Relaxed structures from a DFT study of gaseous CHBrI; name: bromoiodomethyl radical

They can include metastable forms and fragments. An ion may have rearranged or come apart. Learned potentials proposed many of the starting structures.

The neutral form of CHBrI (1 Br, 1 C, 1 H and 1 I atoms, doublet), relaxed in ωB97X-D3(BJ):
4
pbc="F F F"
C -0.195 -0.1 0.075
H -1.052 0.02 0.722
Br -0.403 0.351 -1.7
I 1.65 -0.271 0.903

The cation of CHBrI (1 Br, 1 C, 1 H and 1 I atoms, charge +1, singlet), relaxed in ωB97X-D3(BJ):
4
pbc="F F F"
C 0.137 0.088 0.017
H 1.075 0.625 -0.105
Br -0.57 0.08 1.647
I -0.642 -0.793 -1.559

The anion of CHBrI (1 Br, 1 C, 1 H and 1 I atoms, charge -1, singlet), relaxed in ωB97X-D3(BJ):
4
pbc="F F F"
C -0.274 -0.591 0.004
H -0.951 -0.002 0.645
Br -0.399 0.574 -1.656
I 1.624 0.019 1.008
